Relaxed surfaces of Ge3Si (P-4m2)

Miller indices refer to the conventional cell with roughly a = 4.0 Å, c = 5.6 Å. A slab's termination, or an adsorbate's site, needn't be the most stable one. Unless it was free, the lattice is the bulk crystal's, which may come from another functional.

A (001) slab (18 Ge and 6 Si atoms), relaxed in r2SCAN+rVV10 with the first 8 atoms held:
24
Lattice="3.9555 0 0 0 7.911 0 0 0 29.2294" pbc="T T F"
Ge 0 0 12.536
Ge 0 3.956 12.536
Ge 1.978 0 13.964
Ge 1.978 3.956 13.964
Si 1.978 1.978 15.329
Si 1.978 5.933 15.329
Ge 0 1.978 16.694
Ge 0 5.933 16.694
Ge 0 4.369 6.746
Ge 0 6.714 7.51
Ge 1.978 4.03 8.276
Ge 1.978 7.854 8.348
Si 1.978 2.018 9.638
Si 1.978 5.859 9.832
Ge 0 1.971 11.046
Ge 0 5.937 11.16
Ge 0 3.961 18.057
Ge 0 7.905 18.2
Ge 1.978 3.871 19.439
Ge 1.978 0.032 19.69
Si 1.978 5.84 20.948
Si 1.978 2.074 21.034
Ge 0 4.777 21.774
Ge 0 2.418 22.472

A (211) slab (42 Ge and 14 Si atoms), relaxed in r2SCAN+rVV10 with the first 20 atoms held:
56
Lattice="7.9053 0 0 3.9354 13.1111 0 0 0 25.7049" pbc="T T F"
Ge 3.978 0.023 11.578
Ge 9.854 6.538 11.597
Ge 5.946 6.578 11.578
Ge 11.821 13.093 11.597
Si 3.953 2.387 12.009
Ge 7.905 2.387 12.009
Si 5.92 8.942 12.009
Ge 9.873 8.942 12.009
Ge 1.999 3.004 13.264
Ge 5.907 2.963 13.284
Ge 7.874 9.519 13.284
Ge 3.966 9.559 13.264
Si 1.973 5.367 13.696
Ge 5.926 5.367 13.696
Si 3.941 11.923 13.696
Ge 7.894 11.923 13.696
Ge 3.927 5.944 14.97
Ge 7.925 5.984 14.951
Ge 5.895 12.499 14.97
Ge 9.892 12.54 14.951
Ge 3.995 12.059 6.955
Si 8.025 12.272 7.912
Ge 1.936 0.283 8.07
Ge 6.15 0.344 8.14
Ge 5.931 2.936 8.095
Ge 7.29 7.349 8.064
Ge 7.913 9.868 8.547
Si 3.998 9.981 8.549
Ge 4.856 7.717 8.643
Si 1.966 2.526 9.044
Ge 7.78 3.554 9.736
Ge 4.086 3.416 9.781
Ge 9.933 10.137 9.918
Ge 5.954 10.175 9.983
Ge 3.943 5.948 10.226
Si 7.881 6.043 10.213
Si 9.859 12.479 10.353
Ge 5.902 12.57 10.408
Ge 3.999 8.334 15.337
Si 7.866 8.327 15.336
Ge 1.995 1.876 15.435
Si 5.928 1.852 15.49
Ge 9.858 8.734 16.606
Ge 3.96 2.577 16.78
Ge 7.877 2.572 16.778
Ge 5.958 8.603 16.756
Si 5.838 11.043 17.096
Si 4.101 5.062 17.19
Ge 7.769 5.074 17.245
Ge 9.971 11.263 17.168
Ge 2.015 6.224 17.543
Ge 7.792 12.158 17.816
Si 0.948 0.818 18.07
Ge 5.882 6.396 18.37
Ge 4.054 11.77 18.593
Ge 3.266 1.187 18.76

A (101) slab (15 Ge and 5 Si atoms), relaxed in r2SCAN+rVV10 with the first 4 atoms held:
20
Lattice="3.9555 0 0 0 6.8445 0 0 0 27.6376" pbc="T T F"
Ge 0 2.273 13.406
Si 1.978 5.695 13.406
Ge 1.978 3.438 14.231
Ge 0 6.809 14.195
Ge 0 0.093 6.497
Si 1.978 3.355 7.544
Ge 0 4.7 7.637
Ge 1.978 1.003 7.74
Si 1.978 1.125 10.157
Ge 0 4.532 10.163
Ge 0 2.224 10.963
Ge 1.978 5.714 10.999
Si 1.978 3.388 16.642
Ge 0 6.836 16.635
Ge 0 4.523 17.397
Ge 1.978 1.123 17.523
Ge 0 4.678 19.868
Si 1.978 1.584 19.971
Ge 1.978 6.08 20.088
Ge 0 2.479 21.087

A (101) slab (15 Ge and 5 Si atoms), relaxed in r2SCAN+rVV10 with the first 4 atoms held:
20
Lattice="3.9555 0 0 0 6.8445 0 0 0 27.6376" pbc="T T F"
Ge 0 2.273 13.406
Si 1.978 5.695 13.406
Ge 1.978 3.438 14.231
Ge 0 6.809 14.195
Ge 0 0.106 6.502
Si 1.978 3.368 7.539
Ge 0 4.709 7.631
Ge 1.978 1.014 7.745
Si 1.978 1.121 10.16
Ge 0 4.531 10.158
Ge 0 2.223 10.962
Ge 1.978 5.712 11
Ge 0 0 16.638
Si 1.978 3.403 16.639
Ge 0 4.534 17.415
Ge 1.978 1.145 17.496
Si 1.978 1.423 19.933
Ge 0 4.51 19.925
Ge 1.978 5.913 20.122
Ge 0 2.291 21.088

A (104) slab (48 Ge and 16 Si atoms), relaxed in r2SCAN+rVV10 with the first 24 atoms held:
64
Lattice="7.911 0 0 0 16.7791 0 0 0 23.776" pbc="T T F"
Ge 0 3.249 10.212
Ge 3.956 3.249 10.212
Si 1.978 15.844 10.242
Si 5.933 15.844 10.242
Ge 0 5.589 10.9
Ge 3.956 5.589 10.9
Ge 1.978 9.795 10.93
Ge 5.933 9.795 10.93
Ge 0 16.298 11.529
Ge 3.956 16.298 11.529
Si 1.978 12.114 11.559
Si 5.933 12.114 11.559
Ge 0 1.86 12.217
Ge 3.956 1.86 12.217
Ge 1.978 6.065 12.247
Ge 5.933 6.065 12.247
Ge 0 12.568 12.846
Ge 3.956 12.568 12.846
Si 1.978 8.384 12.876
Si 5.933 8.384 12.876
Ge 0 14.909 13.534
Ge 3.956 14.909 13.534
Ge 1.978 2.335 13.564
Ge 5.933 2.335 13.564
Ge 3.956 15.966 6.827
Ge 1.337 4.108 6.984
Ge 6.632 4.091 6.971
Ge 7.363 11.007 7.29
Ge 7.89 15.933 7.709
Ge 4.915 11.351 8.007
Si 1.889 6.071 8.097
Si 6.066 6.052 8.074
Ge 3.945 13.601 8.131
Ge 2.104 0.309 8.197
Ge 5.778 0.317 8.183
Ge 0.006 13.384 8.211
Ge 3.99 7.009 8.821
Si 1.957 2.712 8.881
Si 5.958 2.722 8.876
Ge 0.009 7.266 8.895
Ge 3.971 9.463 9.486
Ge 7.892 9.664 9.471
Ge 2 13.533 9.629
Ge 5.958 13.547 9.665
Si 2.002 4.627 14.147
Si 5.959 4.64 14.178
Ge 0.011 8.632 14.214
Ge 3.931 8.696 14.283
Ge 7.851 11.009 14.884
Ge 4.083 11.16 14.914
Ge 1.973 15.536 14.926
Ge 5.913 15.567 14.96
Ge 3.966 4.83 15.508
Si 1.899 1.151 15.634
Ge 0.001 4.575 15.606
Si 6.12 1.176 15.651
Ge 0.972 6.824 15.719
Ge 1.951 11.998 15.738
Ge 3.995 2.251 16.12
Si 6.862 13.711 16.112
Ge 3.4 7.231 16.413
Ge 6.001 11.519 16.481
Si 1.23 13.996 16.652
Ge 0.076 2.241 16.947

A (101) slab (30 Ge and 10 Si atoms), relaxed in r2SCAN+rVV10 with the first 16 atoms held:
40
Lattice="3.9555 0 0 0 13.689 0 0 0 30.077" pbc="T T F"
Si 1.978 3.409 12.617
Ge 0 6.831 12.617
Si 1.978 10.253 12.617
Ge 0 13.676 12.617
Ge 1.978 1.152 13.443
Ge 0 4.523 13.406
Ge 1.978 7.997 13.443
Ge 0 11.367 13.406
Si 1.978 1.123 15.846
Ge 0 4.545 15.846
Si 1.978 7.968 15.846
Ge 0 11.39 15.846
Ge 0 2.237 16.634
Ge 0 9.081 16.634
Ge 1.978 5.711 16.671
Ge 1.978 12.555 16.671
Ge 0 2.936 6.754
Ge 1.978 4.306 7.508
Ge 0 9.089 8.971
Ge 0 2.338 9.253
Si 1.978 5.678 9.458
Si 1.978 12.36 9.905
Ge 0 6.874 10.136
Ge 0 13.668 10.076
Ge 1.978 10.021 10.184
Ge 1.978 3.378 10.279
Ge 0 2.263 19.041
Si 1.978 5.693 19.057
Si 1.978 12.498 19.066
Ge 0 9.048 19.163
Ge 0 13.639 19.846
Ge 1.978 3.397 19.893
Ge 0 6.692 20.002
Ge 1.978 10.27 19.972
Si 1.978 4.598 22.202
Ge 0 0.809 22.275
Ge 0 12.073 22.327
Ge 1.978 2.26 22.354
Si 1.978 10.73 22.384
Ge 0 5.991 22.456
